Relaxed point defects in Ti2ON2 (P1)

Each is one defect in a periodic cell, named by the atoms that it adds and removes. Nearby atoms may have rearranged, and its site needn't be the most stable one. Unless it was free, the lattice is the bulk crystal's, which may come from another functional.

Ti in place of one N atom (N31O16Ti33, charge +6, atomic moments summing to 0.9 μB), loosely relaxed in r2SCAN:
80
Lattice="-5.418 3.8463 -6.6824 5.4135 -3.8564 -6.685 -5.44 -7.7077 -0.0018" pbc="T T T"
Ti -5.407 -7.711 -13.306
O -3.137 -4.759 -12.19
O -0.562 -1.313 -11.875
Ti -5.09 -4.983 -11.793
N -4.524 -6.945 -11.628
N -1.888 -6.227 -10.413
O -2.836 -2.2 -10.373
Ti 0.401 -0.534 -10.27
Ti -2.636 -4.376 -10.226
O -0.758 -3.849 -10.243
N -4.621 -4.185 -10.101
N 1.374 -2.145 -10.124
N -4.378 -7.053 -8.891
O -1.92 -9.15 -8.826
O -4.675 -1.273 -8.779
O -0.789 -1.206 -8.782
N 1.21 -4.767 -8.657
Ti -2.719 -1.104 -8.734
Ti -2.423 -6.799 -8.57
N -6.874 -4.761 -8.645
Ti -0.123 -3.077 -8.576
Ti 2.289 -3.108 -8.57
Ti -5.053 0.787 -8.606
Ti -7.762 -3.046 -8.525
N -2.942 0.742 -8.484
N -0.417 -6.918 -8.253
Ti -4.908 -5.13 -8.322
N -2.812 -4.937 -8.315
Ti -4.821 -7.962 -7.191
Ti -7.539 -0.357 -7.178
O -8.885 -3.964 -7.129
O -0.762 -4.03 -7.053
N 1.218 -2.228 -7.123
O -2.804 -1.916 -7.069
O -0.192 -9.583 -7
Ti -7.542 -5.714 -7.016
Ti 0.472 -5.686 -6.958
N -6.856 -2.227 -7.009
N 3.425 -3.764 -6.946
N -5.691 -6.252 -6.767
N 2.404 -6.301 -6.791
N -4.638 -3.783 -6.8
Ti -4.986 -1.808 -6.84
N -2.967 -7.634 -6.698
N -5.676 0.146 -6.732
Ti -2.181 -9.41 -6.632
Ti -2.712 -3.914 -6.587
N -2.945 0.742 -5.657
N -0.317 -6.955 -5.571
Ti 2.865 -5.075 -5.484
Ti -8.055 -2.907 -5.492
Ti 0.07 -2.904 -5.458
O -0.455 -0.904 -5.508
O -3.129 -5.375 -5.333
Ti -5.166 -4.955 -5.326
N -7.1 -4.613 -5.294
N 1.005 -4.645 -5.232
Ti -2.429 -1.137 -5.124
Ti -4.845 0.541 -5.062
Ti -2.14 -7.044 -4.959
N -4.4 -1.364 -4.977
N -1.87 -3.094 -4.923
N -1.67 -9.204 -4.801
Ti -7.575 -6.03 -4.136
Ti 0.421 -6.103 -3.895
O -5.584 -6.223 -3.779
N 0.834 -2.326 -3.762
N -4.566 -3.798 -3.729
Ti -2.621 -4.332 -3.597
Ti 0.047 -0.515 -3.513
O -3.473 -7.679 -3.412
N -1.453 -5.971 -3.396
Ti -2.726 -9.448 -3.253
Ti -5.333 -2.065 -3.31
N -1.968 -0.371 -3.34
Ti -5.335 -4.814 -2.177
N -1.611 -3.333 -2.238
O -3.467 -5.172 -1.798
Ti -2.089 -1.57 -1.714
N -0.1 -1.186 -1.599

N in place of one O atom (N65O31Ti64, charge -1), relaxed in r2SCAN:
160
Lattice="10.8315 -7.7026 -0.0026 10.8535 3.8514 -6.6832 10.858 3.8615 6.6842" pbc="T T T"
Ti 10.878 3.849 -6.672
O 15.828 -0.908 -5.588
N 13.279 0.773 -5.644
O 10.433 2.371 -5.377
N 14.564 3.067 -5.247
N 19.983 -1.362 -5.052
N 22.538 -3.067 -5.018
Ti 13.995 1.569 -3.96
N 19.814 -3.748 -3.813
N 17.086 -2.353 -3.803
N 25.233 -2.346 -3.804
N 17.134 3.942 -3.793
O 7.978 1.494 -3.736
O 16.116 1.495 -3.733
Ti 16.321 -0.512 -3.569
Ti 24.461 -0.511 -3.577
Ti 10.934 3.382 -3.598
N 14.312 -0.389 -3.493
N 22.452 -0.385 -3.49
O 10.128 -0.024 -3.541
O 18.26 -0.014 -3.525
N 12.132 1.727 -3.457
N 20.256 1.74 -3.454
Ti 10.936 -1.981 -3.326
Ti 19.05 -1.991 -3.338
Ti 16.359 5.712 -3.336
Ti 19.108 -4.752 -2.275
N 14.552 -3.2 -2.294
N 22.705 -3.174 -2.308
Ti 16.37 2.959 -2.253
N 19.997 4.511 -2.29
O 17.034 -5.048 -2.217
O 14.355 2.666 -2.23
O 22.488 2.668 -2.224
Ti 16.554 -2.993 -1.973
N 12.098 -0.978 -2.03
N 20.244 -0.947 -2.033
N 28.376 -0.948 -2.028
Ti 19.378 0.788 -1.955
Ti 13.843 4.713 -1.959
O 12.8 -5.168 -1.891
Ti 11.207 0.86 -1.946
N 10.127 2.548 -1.887
O 18.246 2.545 -1.889
Ti 5.919 -1.291 -1.675
Ti 14.039 -1.293 -1.676
Ti 22.196 -1.289 -1.68
N 8.008 -1.077 -1.689
N 16.145 -1.079 -1.69
N 24.283 -1.073 -1.685
N 10.429 -2.997 -1.617
N 18.566 -2.976 -1.625
N 15.883 4.712 -1.62
Ti 14.131 -4.118 -0.588
Ti 11.38 3.563 -0.613
Ti 19.571 3.589 -0.584
O 10.671 -5.754 -0.489
O 2.002 -0.13 -0.478
O 10.137 -0.128 -0.466
O 18.275 -0.12 -0.48
O 26.411 -0.118 -0.477
O 7.961 1.937 -0.466
O 16.116 1.951 -0.483
O 24.252 1.953 -0.486
N 14.811 -6.074 -0.419
N 12.133 1.62 -0.396
N 20.254 1.634 -0.412
N 28.39 1.635 -0.412
Ti 8.591 -5.617 -0.255
Ti 3.261 -1.804 -0.298
Ti 11.398 -1.793 -0.314
Ti 19.536 -1.804 -0.316
Ti 5.892 2.088 -0.264
Ti 14.023 2.103 -0.256
Ti 22.166 2.093 -0.255
Ti 16.84 5.904 -0.296
N 6.171 0.069 -0.164
N 14.315 0.072 -0.167
N 22.448 0.081 -0.163
N 30.587 0.081 -0.163
N 7.854 -3.723 -0.124
N 15.99 -3.72 -0.121
N 5.146 -2.401 -0.105
N 13.286 -2.398 -0.101
N 21.417 -2.394 -0.11
N 13.312 3.983 -0.132
N 21.431 3.989 -0.119
N 18.722 5.31 -0.105
Ti 8.152 0.005 -0.006
Ti 16.283 -0.002 -0.012
Ti 24.421 -0.001 -0.006
N 10.56 -3.07 1.043
N 18.695 -3.072 1.041
N 16.001 4.635 1.045
O 13.114 -4.751 1.097
Ti 2.776 0.948 1.135
Ti 10.925 0.943 1.134
Ti 19.059 0.95 1.13
Ti 27.192 0.953 1.128
O 10.417 2.951 1.11
O 18.549 2.954 1.099
O 7.713 -1.478 1.295
O 15.85 -1.476 1.293
O 23.982 -1.473 1.29
Ti 5.635 -1.098 1.326
Ti 13.773 -1.094 1.322
Ti 21.904 -1.093 1.324
Ti 19.213 6.615 1.331
N 11.849 -0.779 1.439
N 19.98 -0.778 1.436
N 28.115 -0.777 1.439
Ti 11.102 -4.978 1.464
Ti 8.398 2.738 1.461
Ti 16.54 2.744 1.466
Ti 24.677 2.743 1.463
N 17.265 -5.214 1.64
Ti 8.684 -3.266 1.607
Ti 16.816 -3.268 1.611
N 14.573 2.489 1.64
N 22.709 2.49 1.633
Ti 14.115 4.434 1.599
Ti 22.253 4.44 1.618
N 8.986 0.775 1.683
N 17.121 0.778 1.675
N 25.257 0.78 1.675
Ti 11.272 -2.276 2.722
Ti 19.407 -2.274 2.723
Ti 16.709 5.438 2.738
O 21.53 -2.35 2.947
N 14.418 0.096 2.893
N 22.552 0.098 2.892
N 11.678 1.503 2.887
N 19.806 1.508 2.884
O 13.396 -2.353 2.95
Ti 8.232 -0.44 3.031
Ti 16.368 -0.434 3.028
Ti 24.5 -0.433 3.033
Ti 10.908 3.347 3.109
Ti 19.049 3.349 3.108
N 19.729 -4.235 3.195
O 15.543 -3.86 3.16
N 17.537 -2.109 3.228
N 25.667 -2.106 3.226
N 17.034 3.474 3.197
O 12.846 3.842 3.154
Ti 13.645 1.867 3.346
Ti 13.652 -0.892 4.427
Ti 21.784 -0.885 4.427
N 17.276 0.663 4.391
O 19.767 -1.181 4.454
Ti 16.66 -3.06 4.729
Ti 11.131 0.875 4.714
Ti 19.267 0.877 4.707
N 14.825 2.904 4.655
Ti 13.963 4.649 4.728
O 15.527 -1.306 4.794
Ti 8.644 2.568 5.011
N 10.731 2.779 4.998
N 13.159 0.864 5.062
Ti 16.854 -0.26 6.098
